Relaxed structures from a DFT study of these cases:
- (cyclopentadienyl)tris(dimethylamido)hafnium adsorbed on a full inhibitor layer of butyl(dimethylamino)dimethylsilane (bound by SiMe2(nBu)(NMe2) + H* → SiC6H15* + C2H7N; 2.5 per nm²) on amorphous HfO2 with 6.7 OH per nm²
- the reaction O-[C6H15Si]* + HfCp(NMe2)3 → O-Hf(C5H5)(NMe2)2* + [C6H15Si]NMe2 (HfCp(NMe2)3 = (cyclopentadienyl)tris(dimethylamido)hafnium) at a full inhibitor layer of butyl(dimethylamino)dimethylsilane (bound by SiMe2(nBu)(NMe2) + H* → SiC6H15* + C2H7N; 2.5 per nm²) on amorphous HfO2 with 6.7 OH per nm²
- the reaction O-H* + HfCp(NMe2)3 → O-Hf(C5H5)(NMe2)2* + HNMe2 (HfCp(NMe2)3 = (cyclopentadienyl)tris(dimethylamido)hafnium) at a full inhibitor layer of butyl(dimethylamino)dimethylsilane (bound by SiMe2(nBu)(NMe2) + H* → SiC6H15* + C2H7N; 2.5 per nm²) on amorphous HfO2 with 6.7 OH per nm²
- (cyclopentadienyl)tris(dimethylamido)hafnium adsorbed on a full inhibitor layer of butyl(dimethylamino)dimethylsilane (bound by SiMe2(nBu)(NMe2) + H* → SiC6H15* + C2H7N; 2.5 per nm²), less one molecule per cell, on amorphous HfO2 with 6.7 OH per nm²
- the reaction O-H* + HfCp(NMe2)3 → O-Hf(C5H5)(NMe2)2* + HNMe2 (HfCp(NMe2)3 = (cyclopentadienyl)tris(dimethylamido)hafnium) at a full inhibitor layer of butyl(dimethylamino)dimethylsilane (bound by SiMe2(nBu)(NMe2) + H* → SiC6H15* + C2H7N; 2.5 per nm²), less one molecule per cell, on amorphous HfO2 with 6.7 OH per nm²
- the reaction O-[C6H15Si]* + HfCp(NMe2)3 → O-Hf(C5H5)(NMe2)2* + [C6H15Si]NMe2 (HfCp(NMe2)3 = (cyclopentadienyl)tris(dimethylamido)hafnium) at a full inhibitor layer of butyl(dimethylamino)dimethylsilane (bound by SiMe2(nBu)(NMe2) + H* → SiC6H15* + C2H7N; 2.5 per nm²), less one molecule per cell, on amorphous HfO2 with 6.7 OH per nm²

They can include metastable forms and reference structures, such as a clean host or a free molecule. Learned potentials proposed many of the starting structures, and made any amorphous part.

A slab (C23H65Hf29N3O63Si2), relaxed in r2SCAN+rVV10 with the first 49 atoms held:
185
Lattice="11.0452 0 0 -0.3012 10.8186 0 0 0 32.5" pbc="T T F"
H 3.936 6.808 6
O 4.147 7.473 6.655
H 0.503 1.544 7.021
H 2.618 3.776 7.005
O 1.034 0.885 7.479
O 1.971 3.436 7.627
H 6.892 8.544 7.691
O 1.544 9.102 7.87
O 9.528 8.735 8.066
Hf 3.057 7.979 8.209
H 4.377 10.627 8.22
O 2.018 6.307 8.3
O 4.565 9.685 8.312
O 6.901 8.257 8.61
Hf -0.088 9.996 8.559
O 10.165 4.413 8.75
Hf 2.333 1.742 8.914
O 4.261 1.958 8.916
Hf 1.026 4.792 8.981
H 6.879 6.044 8.958
O 9.872 0.572 9.287
O 6.962 5.309 9.578
O 7.571 2.533 9.751
Hf 8.725 8.243 9.782
O 1.72 0.124 9.932
Hf 5.617 9.168 10.042
O 1.548 3.061 10.13
Hf 8.717 4.309 10.109
O 3.958 7.954 10.117
Hf 5.618 2.347 10.356
O 9.403 6.454 10.389
O 10.53 9.066 10.431
O 5.564 0.263 10.567
Hf 8.797 1.012 10.78
O 7.66 9.826 10.836
O 0.983 5.385 10.872
O 5.046 4.194 10.951
O 6.887 7.56 10.973
O 9.74 2.813 11.216
Hf 6.206 5.764 11.69
O 1.466 8.172 11.661
Hf 0.733 10.249 11.7
Hf -0.152 6.857 11.828
Hf 0.517 3.438 11.92
O 7.726 4.499 11.956
O 4.279 2.079 12.061
O 6.846 1.814 12.203
Hf 3.387 7.977 12.179
O 5.192 9.052 12.168
O 9.959 0.165 12.262
O 0.983 1.481 12.335
O 4.174 6.115 12.335
Hf 5.155 0.298 12.638
O 10.291 5.038 12.594
O 2.79 10.187 12.551
Hf 7.381 8.689 12.749
Hf 4.037 3.989 12.794
O 9.41 8.096 12.795
O 2.085 3.915 13.141
O 6.748 6.886 13.471
O 6.699 10.456 13.488
Hf 7.477 3.135 13.598
O 5.793 4.287 13.615
O 0.452 9.903 13.727
O 0.402 6.865 13.909
Hf 10.785 1.065 13.981
O -0.064 3.154 14.215
O 3.017 8.118 14.242
O 8.862 1.74 14.267
O 4.438 0.085 14.541
Hf 10.239 5.146 14.579
Hf 10.158 8.601 14.74
O 8.289 4.709 14.824
O 7.936 8.757 14.849
Hf 2.239 10.097 14.77
H 5.748 4.975 14.911
O 1.575 1.222 15.045
O 6.54 1.852 15.028
O 3.197 5.209 15.021
Hf 7.908 0.145 15.141
O 3.899 2.843 15.119
Hf 1.868 3.333 15.126
Hf 7.469 6.678 15.395
Hf 1.937 6.796 15.353
O 9.627 10.522 15.381
O 9.505 6.837 15.609
O 0.755 5.037 15.824
O 5.837 5.423 15.83
O 0.993 8.629 15.863
Hf 4.893 1.363 16.033
O 6.206 10.731 16.688
Hf 4.201 4.711 16.823
O 3.048 10.817 16.791
H 8.049 2.429 17.018
H 6.064 9.834 17.021
O 2.987 6.501 17.149
O 2.428 3.514 17.182
O 7.047 7.47 17.176
H 0.244 0.149 17.372
O 5.185 2.869 17.449
H 7.792 4.815 17.475
H 10.067 3.824 17.607
H 1.791 4.019 17.703
H 9.298 1.453 17.848
H 0.837 1.73 17.888
H 9.647 9.094 17.901
C 8.592 2.283 17.958
H 2.929 6.936 18.003
C 0.828 0.667 18.134
H 9.83 6.254 18.152
C 9.292 3.579 18.349
H 1.493 8.457 18.318
Si 2.255 10.809 18.254
H 5.465 3.014 18.358
C 8.313 4.746 18.438
H 8.227 10.016 18.402
Si 7.819 7.567 18.616
C 8.84 9.138 18.638
H 7.854 1.991 18.711
O 4.678 5.076 18.711
C 8.963 6.082 18.806
C 2.157 9.07 18.931
H 5.534 0.364 18.991
H 3.15 8.613 18.99
H 0.315 0.54 19.094
H 3.581 2.033 19.216
H 7.521 4.508 19.161
H 9.814 3.464 19.307
H 4.261 5.596 19.401
H 0.786 5.885 19.363
C 3.518 0.984 19.524
H 9.303 9.321 19.611
H 1.193 3.261 19.781
H 9.349 6.034 19.833
H 5.795 8.34 19.831
C 4.897 0.429 19.883
H 1.75 9.112 19.946
C 6.575 7.594 20.011
C 1.492 5.456 20.061
H 6.096 6.616 20.1
H 4.491 10.216 20.241
C 1.701 4.073 20.282
H 2.887 0.98 20.425
H 7.619 0.443 20.494
H 5.831 2.246 20.588
H -0.027 7.666 20.738
C 5.644 1.225 20.949
H 10.045 1.816 20.931
C 2.346 6.17 20.942
H 2.406 7.243 21.039
H 7.052 7.835 20.965
H 8.288 3.499 21.182
C 2.672 3.934 21.299
C 6.952 0.558 21.353
H 9.512 8.095 21.551
H 3.053 3.005 21.695
C 3.072 5.229 21.706
C 10.572 7.851 21.715
H 4.999 1.336 21.83
H 6.464 10.377 21.754
H 0.475 1.951 21.909
C 10.446 2.161 21.898
H 7.484 1.132 22.113
N 10.184 3.567 22.123
C 8.761 3.84 22.117
H -0.004 8.752 22.144
H 8.575 4.911 22.217
Hf 0.633 4.921 22.404
H 3.798 5.454 22.473
N 10.708 6.709 22.59
H 9.985 1.534 22.677
H 8.248 3.322 22.942
H 8.928 7.129 23.657
C 10.001 6.964 23.838
N 1.175 4.493 24.326
H 10.387 7.863 24.341
H 2.332 6.249 24.431
H 10.103 6.122 24.524
H 0.098 2.719 24.605
C 2.116 5.349 25.016
C 0.824 3.343 25.128
H 3.074 4.843 25.22
H 1.703 2.723 25.365
H 1.713 5.684 25.984
H 0.379 3.646 26.088

A slab (C23H65Hf29N3O63Si2), relaxed in r2SCAN+rVV10 with the first 49 atoms held:
185
Lattice="11.0452 0 0 -0.3012 10.8186 0 0 0 32.5" pbc="T T F"
H 3.936 6.808 6
O 4.147 7.473 6.655
H 0.503 1.544 7.021
H 2.618 3.776 7.005
O 1.034 0.885 7.479
O 1.971 3.436 7.627
H 6.892 8.544 7.691
O 1.544 9.102 7.87
O 9.528 8.735 8.066
Hf 3.057 7.979 8.209
H 4.377 10.627 8.22
O 2.018 6.307 8.3
O 4.565 9.685 8.312
O 6.901 8.257 8.61
Hf -0.088 9.996 8.559
O 10.165 4.413 8.75
Hf 2.333 1.742 8.914
O 4.261 1.958 8.916
Hf 1.026 4.792 8.981
H 6.879 6.044 8.958
O 9.872 0.572 9.287
O 6.962 5.309 9.578
O 7.571 2.533 9.751
Hf 8.725 8.243 9.782
O 1.72 0.124 9.932
Hf 5.617 9.168 10.042
O 1.548 3.061 10.13
Hf 8.717 4.309 10.109
O 3.958 7.954 10.117
Hf 5.618 2.347 10.356
O 9.403 6.454 10.389
O 10.53 9.066 10.431
O 5.564 0.263 10.567
Hf 8.797 1.012 10.78
O 7.66 9.826 10.836
O 0.983 5.385 10.872
O 5.046 4.194 10.951
O 6.887 7.56 10.973
O 9.74 2.813 11.216
Hf 6.206 5.764 11.69
O 1.466 8.172 11.661
Hf 0.733 10.249 11.7
Hf -0.152 6.857 11.828
Hf 0.517 3.438 11.92
O 7.726 4.499 11.956
O 4.279 2.079 12.061
O 6.846 1.814 12.203
Hf 3.387 7.977 12.179
O 5.192 9.052 12.168
O 9.959 0.166 12.263
O 0.983 1.482 12.336
O 4.175 6.117 12.337
Hf 5.156 0.298 12.638
O 10.29 5.038 12.594
O 2.789 10.187 12.551
Hf 7.381 8.688 12.749
Hf 4.038 3.986 12.798
O 9.41 8.097 12.796
O 2.084 3.923 13.143
O 6.75 6.886 13.471
O 6.7 10.457 13.488
Hf 7.477 3.136 13.597
O 5.795 4.289 13.615
O 0.452 9.904 13.727
O 0.402 6.865 13.909
Hf 10.785 1.065 13.982
O -0.064 3.154 14.213
O 3.015 8.119 14.243
O 8.861 1.741 14.269
O 4.439 0.079 14.542
Hf 10.24 5.146 14.578
Hf 10.157 8.602 14.741
O 8.289 4.71 14.823
Hf 2.239 10.094 14.77
H 5.748 4.979 14.909
O 7.934 8.758 14.851
O 1.573 1.224 15.047
O 6.537 1.851 15.024
O 3.201 5.215 15.027
Hf 7.907 0.145 15.141
O 3.897 2.84 15.099
Hf 1.868 3.33 15.125
Hf 7.471 6.679 15.397
Hf 1.935 6.795 15.352
O 9.626 10.522 15.383
O 9.506 6.837 15.608
O 0.756 5.035 15.823
O 5.837 5.428 15.828
O 0.991 8.629 15.863
Hf 4.888 1.366 16.025
O 6.205 10.738 16.69
O 3.347 0 16.792
Hf 4.201 4.726 16.827
H 8.029 2.413 17.014
H 6.062 9.842 17.026
O 2.436 3.515 17.179
O 2.976 6.506 17.156
O 7.059 7.466 17.184
H 0.242 0.161 17.38
O 5.179 2.876 17.441
H 7.815 4.802 17.446
H 10.072 3.79 17.57
H 1.793 4.014 17.698
H 9.288 1.429 17.819
H 0.839 1.745 17.876
C 8.59 2.263 17.943
H 9.667 9.083 17.925
H 2.906 6.946 18.007
C 0.829 0.686 18.135
H 9.847 6.239 18.126
H 5.512 3.009 18.333
C 9.304 3.555 18.321
H 1.469 8.469 18.309
Si 2.252 10.815 18.254
C 8.332 4.727 18.411
H 8.256 9.999 18.462
Si 7.839 7.545 18.621
H 7.865 1.974 18.711
O 4.708 5.109 18.7
C 8.865 9.112 18.669
C 8.986 6.06 18.785
C 2.124 9.08 18.933
H 5.543 0.351 18.994
H 3.111 8.614 19.02
H 0.319 0.571 19.098
H 7.536 4.493 19.129
H 3.608 2.023 19.211
H 9.834 3.44 19.274
H 0.711 5.699 19.346
H 4.329 5.667 19.382
C 3.528 0.977 19.524
H 9.335 9.264 19.645
H 1.351 3.129 19.822
H 9.378 6.003 19.809
H 5.799 8.262 19.848
C 4.902 0.409 19.884
H 1.693 9.132 19.937
C 1.471 5.351 20.033
C 6.611 7.552 20.032
H 6.174 6.559 20.154
H 4.49 10.193 20.232
C 1.799 3.993 20.29
H 2.9 0.987 20.427
H 7.624 0.424 20.508
H 5.831 2.218 20.612
C 2.285 6.157 20.866
H 2.258 7.232 20.934
H -0.081 7.606 20.853
C 5.644 1.193 20.962
H 9.993 1.739 20.994
H 7.094 7.836 20.971
H 8.249 3.47 21.054
C 2.808 3.968 21.28
C 6.952 0.525 21.364
C 3.105 5.304 21.637
H 3.269 3.083 21.691
H 4.996 1.293 21.841
H 9.505 8.002 21.762
H 6.465 10.339 21.751
C 10.357 2.155 21.948
C 10.573 7.753 21.86
H 0.381 1.931 22.025
N 10.116 3.581 22.043
C 8.705 3.881 21.967
H 8.541 4.96 21.973
H 7.477 1.092 22.134
Hf 0.672 4.806 22.347
H 0.021 8.638 22.296
H 3.829 5.627 22.37
N 10.755 6.576 22.678
H 9.851 1.604 22.755
H 8.155 3.445 22.818
H 9.04 6.948 23.859
C 10.118 6.761 23.971
N 1.326 4.042 24.141
H 3.418 4.29 24.055
H 10.545 7.617 24.514
H 10.389 3.507 24.637
H 10.239 5.879 24.603
C 2.646 3.915 24.724
H 2.88 2.864 24.954
C 0.349 3.479 25.062
H 0.584 2.431 25.299
H 2.724 4.471 25.67
H 0.332 4.028 26.016

A slab (C12H42Hf28O63Si2), relaxed in r2SCAN+rVV10 with the first 49 atoms held:
147
Lattice="11.0452 0 0 -0.3012 10.8186 0 0 0 30" pbc="T T F"
H 3.936 6.808 6
O 4.147 7.473 6.655
H 0.503 1.544 7.021
H 2.618 3.776 7.005
O 1.034 0.885 7.479
O 1.971 3.436 7.627
H 6.892 8.544 7.691
O 1.544 9.102 7.87
O 9.528 8.735 8.066
Hf 3.057 7.979 8.209
H 4.377 10.627 8.22
O 2.018 6.307 8.3
O 4.565 9.685 8.312
O 6.901 8.257 8.61
Hf -0.088 9.996 8.559
O 10.165 4.413 8.75
Hf 2.333 1.742 8.914
O 4.261 1.958 8.916
Hf 1.026 4.792 8.981
H 6.879 6.044 8.958
O 9.872 0.572 9.287
O 6.962 5.309 9.578
O 7.571 2.533 9.751
Hf 8.725 8.243 9.782
O 1.72 0.124 9.932
Hf 5.617 9.168 10.042
O 1.548 3.061 10.13
Hf 8.717 4.309 10.109
O 3.958 7.954 10.117
Hf 5.618 2.347 10.356
O 9.403 6.454 10.389
O 10.53 9.066 10.431
O 5.564 0.263 10.567
Hf 8.797 1.012 10.78
O 7.66 9.826 10.836
O 0.983 5.385 10.872
O 5.046 4.194 10.951
O 6.887 7.56 10.973
O 9.74 2.813 11.216
Hf 6.206 5.764 11.69
O 1.466 8.172 11.661
Hf 0.733 10.249 11.7
Hf -0.152 6.857 11.828
Hf 0.517 3.438 11.92
O 7.726 4.499 11.956
O 4.279 2.079 12.061
O 6.846 1.814 12.203
Hf 3.387 7.977 12.179
O 5.192 9.052 12.168
O 9.961 0.164 12.261
O 0.982 1.479 12.336
O 4.171 6.115 12.329
Hf 5.151 0.297 12.64
O 10.29 5.037 12.591
O 2.793 10.186 12.551
Hf 4.03 3.997 12.783
O 9.409 8.097 12.799
Hf 7.378 8.685 12.753
O 2.082 3.898 13.148
O 6.75 6.881 13.467
O 6.696 10.452 13.494
Hf 7.47 3.13 13.601
O 5.783 4.276 13.605
O 0.456 9.902 13.729
O 0.406 6.861 13.903
Hf 10.785 1.064 13.98
O -0.068 3.15 14.217
O 3.023 8.121 14.243
O 8.858 1.735 14.261
O 4.432 0.102 14.545
Hf 10.24 5.141 14.573
Hf 10.161 8.598 14.742
O 8.287 4.706 14.825
Hf 2.24 10.097 14.778
H 5.73 5.003 14.878
O 7.927 8.748 14.863
O 6.537 1.849 15.039
O 3.206 5.209 14.998
Hf 7.909 0.144 15.144
O 1.573 1.22 15.053
Hf 1.869 3.327 15.137
O 3.892 2.845 15.177
Hf 1.941 6.792 15.344
Hf 7.476 6.667 15.399
O 9.626 10.517 15.376
O 9.513 6.83 15.6
O 0.759 5.036 15.813
O 5.822 5.443 15.797
O 0.996 8.624 15.861
Hf 4.895 1.351 16.057
O 6.216 10.73 16.702
Hf 4.202 4.705 16.805
O 3.065 10.801 16.808
H 8.051 2.377 16.933
O 2.966 6.477 17.148
H 6.079 9.843 17.059
O 2.403 3.555 17.212
O 7.113 7.386 17.227
H 0.299 0.11 17.389
O 5.151 2.872 17.48
H 10.088 3.725 17.481
H 7.792 4.72 17.537
H 9.312 1.353 17.688
H 1.725 4.083 17.652
C 8.621 2.188 17.849
H 9.823 8.944 17.824
H 0.889 1.68 17.953
H 2.919 6.921 17.998
H 9.922 6.11 18.072
C 0.869 0.611 18.173
H 5.638 3.038 18.291
C 9.356 3.458 18.255
Si 2.302 10.774 18.295
C 8.396 4.629 18.449
H 1.593 8.411 18.362
H 8.474 9.913 18.431
H 7.905 1.879 18.616
O 4.896 5.242 18.586
Si 7.976 7.473 18.617
C 9.055 8.999 18.601
C 9.086 5.96 18.769
H 5.098 6.139 18.856
H 3.282 8.594 18.945
H 5.566 0.363 19.004
C 2.274 9.023 18.957
H 0.341 0.467 19.12
H 3.586 2.031 19.192
H 9.932 3.289 19.172
H 7.674 4.384 19.238
C 3.55 0.993 19.537
H 9.579 9.121 19.553
H 9.53 5.923 19.772
C 4.95 0.493 19.904
H 6.014 8.319 19.895
H 1.927 9.016 19.994
C 6.815 7.596 20.084
H 6.362 6.637 20.348
H 2.928 1.007 20.443
H 5.862 2.384 20.401
H 4.574 10.314 20.354
H 7.67 0.577 20.459
C 5.702 1.404 20.87
H 7.359 7.947 20.965
C 7.033 0.811 21.316
H 5.07 1.599 21.743
H 6.574 10.698 21.865
H 7.584 1.493 21.965

A slab (C12H42Hf28O63Si2), relaxed in r2SCAN+rVV10 with the first 49 atoms held:
147
Lattice="11.0452 0 0 -0.3012 10.8186 0 0 0 30" pbc="T T F"
H 3.936 6.808 6
O 4.147 7.473 6.655
H 0.503 1.544 7.021
H 2.618 3.776 7.005
O 1.034 0.885 7.479
O 1.971 3.436 7.627
H 6.892 8.544 7.691
O 1.544 9.102 7.87
O 9.528 8.735 8.066
Hf 3.057 7.979 8.209
H 4.377 10.627 8.22
O 2.018 6.307 8.3
O 4.565 9.685 8.312
O 6.901 8.257 8.61
Hf -0.088 9.996 8.559
O 10.165 4.413 8.75
Hf 2.333 1.742 8.914
O 4.261 1.958 8.916
Hf 1.026 4.792 8.981
H 6.879 6.044 8.958
O 9.872 0.572 9.287
O 6.962 5.309 9.578
O 7.571 2.533 9.751
Hf 8.725 8.243 9.782
O 1.72 0.124 9.932
Hf 5.617 9.168 10.042
O 1.548 3.061 10.13
Hf 8.717 4.309 10.109
O 3.958 7.954 10.117
Hf 5.618 2.347 10.356
O 9.403 6.454 10.389
O 10.53 9.066 10.431
O 5.564 0.263 10.567
Hf 8.797 1.012 10.78
O 7.66 9.826 10.836
O 0.983 5.385 10.872
O 5.046 4.194 10.951
O 6.887 7.56 10.973
O 9.74 2.813 11.216
Hf 6.206 5.764 11.69
O 1.466 8.172 11.661
Hf 0.733 10.249 11.7
Hf -0.152 6.857 11.828
Hf 0.517 3.438 11.92
O 7.726 4.499 11.956
O 4.279 2.079 12.061
O 6.846 1.814 12.203
Hf 3.387 7.977 12.179
O 5.192 9.052 12.168
O 9.967 0.173 12.261
O 0.994 1.489 12.346
O 4.181 6.126 12.35
Hf 5.153 0.299 12.637
O 10.288 5.042 12.602
O 2.786 10.193 12.56
Hf 7.381 8.693 12.75
Hf 4.044 3.957 12.825
O 9.413 8.103 12.804
O 2.072 3.995 13.134
O 6.766 6.893 13.47
O 6.698 10.462 13.494
Hf 7.481 3.15 13.585
O 5.813 4.327 13.617
O 0.451 9.911 13.732
O 0.407 6.866 13.916
Hf 10.778 1.066 13.984
O -0.057 3.154 14.203
O 3.006 8.121 14.245
O 8.855 1.748 14.276
O 4.459 0.062 14.546
Hf 10.257 5.148 14.587
Hf 10.156 8.618 14.745
O 3.871 2.785 14.814
O 8.306 4.711 14.84
Hf 2.243 10.101 14.774
H 5.762 4.992 14.918
O 7.932 8.764 14.859
O 6.526 1.886 15.02
Hf 7.885 0.163 15.15
O 1.558 1.227 15.063
Hf 1.878 3.331 15.084
O 3.213 5.221 15.081
Hf 7.496 6.696 15.394
Hf 1.928 6.815 15.361
O 9.611 10.533 15.387
O 9.527 6.844 15.615
O 0.78 5.009 15.835
O 5.857 5.453 15.839
O 0.991 8.643 15.867
Hf 4.824 1.449 15.963
O 6.471 0.023 16.705
O 3.357 0.046 16.779
H 8.264 2.486 16.898
Hf 4.212 4.864 16.869
O 2.682 3.361 17.093
O 3.012 6.626 17.143
H 5.983 9.971 17.079
O 7.096 7.45 17.19
O 5.319 3.05 17.315
H 0.346 0.104 17.435
H 6.272 3.192 17.37
H 7.849 4.827 17.52
H 10.154 3.881 17.725
H 9.392 1.479 17.827
H 0.854 1.715 17.92
C 8.683 2.308 17.897
H 2.104 3.49 17.851
H 9.762 9.031 17.9
H 3.009 7.03 18.016
C 0.905 0.66 18.193
H 9.853 6.253 18.246
Si 2.657 0.028 18.291
H 1.659 8.496 18.347
C 9.341 3.586 18.402
H 8.394 10.019 18.435
C 8.347 4.741 18.497
H 7.87 1.989 18.555
Si 7.857 7.59 18.632
C 8.959 9.103 18.64
O 4.454 5.352 18.793
C 8.97 6.085 18.878
C 2.302 9.111 18.98
H 0.388 0.533 19.146
H 4.793 0.904 19.108
H 3.304 8.675 19.05
H 7.551 4.479 19.208
H 3.57 2.132 19.252
H 4.956 4.743 19.341
C 3.754 1.065 19.425
H 9.804 3.413 19.381
H 9.438 9.232 19.616
H 9.338 6.051 19.911
H 5.836 6.973 19.931
H 6.049 8.72 19.87
C 6.581 7.769 19.982
H 1.877 9.113 19.987
C 3.651 0.765 20.927
H 7.038 7.768 20.975
H 1.538 0.356 21.08
H 3.626 10.54 21.118
H 1.954 2.043 21.265
C 2.275 1.029 21.529
H 4.386 1.371 21.469
C 2.258 0.858 23.041
H 2.243 10.661 23.323
H 1.268 1.052 23.457
H 2.961 1.543 23.52

A slab (C23H65Hf29N3O63Si2), relaxed in r2SCAN+rVV10 with the first 49 atoms held:
185
Lattice="11.0452 0 0 -0.3012 10.8186 0 0 0 32.5" pbc="T T F"
H 3.936 6.808 6
O 4.147 7.473 6.655
H 0.503 1.544 7.021
H 2.618 3.776 7.005
O 1.034 0.885 7.479
O 1.971 3.436 7.627
H 6.892 8.544 7.691
O 1.544 9.102 7.869
O 9.528 8.735 8.066
Hf 3.057 7.979 8.209
H 4.377 10.627 8.22
O 2.018 6.307 8.3
O 4.565 9.685 8.312
O 6.901 8.257 8.61
Hf -0.088 9.996 8.559
O 10.165 4.413 8.75
Hf 2.333 1.742 8.914
O 4.261 1.958 8.916
Hf 1.026 4.792 8.981
H 6.879 6.044 8.958
O 9.872 0.572 9.287
O 6.962 5.309 9.578
O 7.571 2.533 9.751
Hf 8.725 8.243 9.782
O 1.72 0.124 9.932
Hf 5.617 9.168 10.042
O 1.548 3.061 10.13
Hf 8.717 4.309 10.109
O 3.958 7.954 10.117
Hf 5.618 2.347 10.356
O 9.403 6.454 10.389
O 10.53 9.066 10.431
O 5.564 0.263 10.567
Hf 8.797 1.012 10.78
O 7.66 9.826 10.836
O 0.983 5.385 10.872
O 5.046 4.194 10.951
O 6.887 7.56 10.973
O 9.74 2.813 11.216
Hf 6.206 5.764 11.69
O 1.466 8.172 11.661
Hf 0.733 10.249 11.7
Hf -0.152 6.857 11.828
Hf 0.517 3.438 11.92
O 7.726 4.499 11.956
O 4.279 2.079 12.061
O 6.846 1.814 12.203
Hf 3.387 7.977 12.179
O 5.192 9.052 12.168
O 9.975 0.178 12.256
O 0.999 1.501 12.353
O 4.176 6.128 12.361
Hf 5.153 0.303 12.642
O 10.287 5.038 12.603
O 2.782 10.194 12.565
Hf 7.38 8.698 12.745
Hf 4.037 3.941 12.829
O 9.414 8.102 12.8
O 2.058 4.05 13.172
O 6.756 6.897 13.468
O 6.702 10.467 13.482
Hf 7.454 3.163 13.584
O 5.792 4.34 13.639
O 0.447 9.912 13.73
O 0.413 6.856 13.917
Hf 10.779 1.077 13.992
O -0.045 3.159 14.24
O 3.014 8.104 14.24
O 8.845 1.762 14.27
O 4.467 0.037 14.553
Hf 10.261 5.147 14.59
O 3.831 2.726 14.701
Hf 10.155 8.616 14.738
O 8.296 4.722 14.824
O 7.927 8.768 14.846
Hf 2.242 10.096 14.765
O 6.496 1.881 14.99
Hf 7.871 0.176 15.143
O 1.552 1.22 15.075
Hf 1.899 3.345 15.126
H 5.666 5.047 15.063
O 3.219 5.159 15.261
Hf 7.48 6.703 15.375
Hf 1.955 6.793 15.359
O 9.602 10.537 15.373
O 9.512 6.847 15.608
Hf 4.777 1.484 15.934
O 0.772 5.026 15.865
O 5.818 5.529 15.943
O 0.991 8.622 15.855
H 8.334 2.468 16.649
O 6.453 0.039 16.695
O 3.328 0.05 16.762
H 6.338 3.297 17.008
H 5.957 9.98 17.049
O 2.818 3.301 17.141
Hf 4.211 4.931 17.114
H 8.123 4.896 17.121
O 5.408 3.119 17.191
O 3.082 6.777 17.155
O 7.116 7.52 17.177
H 0.313 0.332 17.319
H 9.286 1.43 17.728
C 8.593 2.277 17.697
H 10.169 3.723 17.748
H 10.053 8.945 17.652
H 0.834 1.911 17.892
H 2.974 7.357 17.913
H 2.461 3.17 18.034
C 0.864 0.844 18.112
H 1.343 8.622 18.08
Si 2.56 0.076 18.236
H 7.684 1.981 18.222
C 8.367 4.775 18.182
H 9.998 6.166 18.214
H 8.752 10.012 18.202
C 9.235 3.525 18.284
C 9.269 9.067 18.403
H 0.731 4.445 18.543
Si 8.067 7.642 18.492
H 7.401 4.604 18.668
C 9.035 6.04 18.721
C 1.921 9.164 18.828
H 4.68 1.092 18.891
H 0.326 0.677 19.049
H 1.846 5.73 18.953
O 4.33 5.104 19.074
H 2.851 8.647 19.062
H 9.52 3.355 19.328
C 3.752 0.908 19.45
H 5.803 3.008 19.424
C 1.195 4.972 19.384
H 9.776 9.179 19.367
H 3.388 1.903 19.739
H 9.268 5.908 19.786
H 1.347 9.202 19.755
H 0.382 5.488 19.918
H 6.429 8.891 19.876
H 0.425 2.618 20.021
C 6.992 7.958 19.982
H 6.266 7.155 20.103
H 4.259 7.791 20.148
H 7.391 2.867 20.216
H 6.241 5.056 20.166
N 1.92 4.073 20.265
C 6.327 3.066 20.376
H 4.043 9.895 20.467
H 1.669 7.237 20.644
C 4.108 0.113 20.719
C 0.981 3.123 20.817
N 6.124 4.412 20.946
H 7.584 8.035 20.899
H 5.93 2.305 21.038
Hf 3.705 4.862 21.015
C 3.852 7.364 21.048
H 5.027 0.516 21.162
C 2.502 7.052 21.3
H 1.485 2.362 21.406
H 1.775 10.615 21.391
H 0.223 3.611 21.46
H 8.13 4.366 21.639
C 3.032 0.149 21.797
C 7.148 4.741 21.951
H 2.89 1.197 22.067
H 7.218 5.82 22.063
C 4.609 6.961 22.171
H 5.668 7.101 22.299
N 3.8 3.44 22.585
C 2.424 6.461 22.582
H 5.739 2.602 22.804
H 3.112 9.094 22.84
H 6.9 4.308 22.917
H 1.78 3.968 22.987
C 3.089 10.164 23.041
H 1.519 6.118 23.059
C 3.725 6.404 23.12
C 4.832 2.795 23.366
C 2.626 3.466 23.448
H 4.076 10.448 23.415
H 2.295 2.446 23.701
H 4.484 1.83 23.759
H 2.369 10.339 23.844
H 4.002 5.992 24.078
H 5.112 3.401 24.248
H 2.837 3.975 24.404
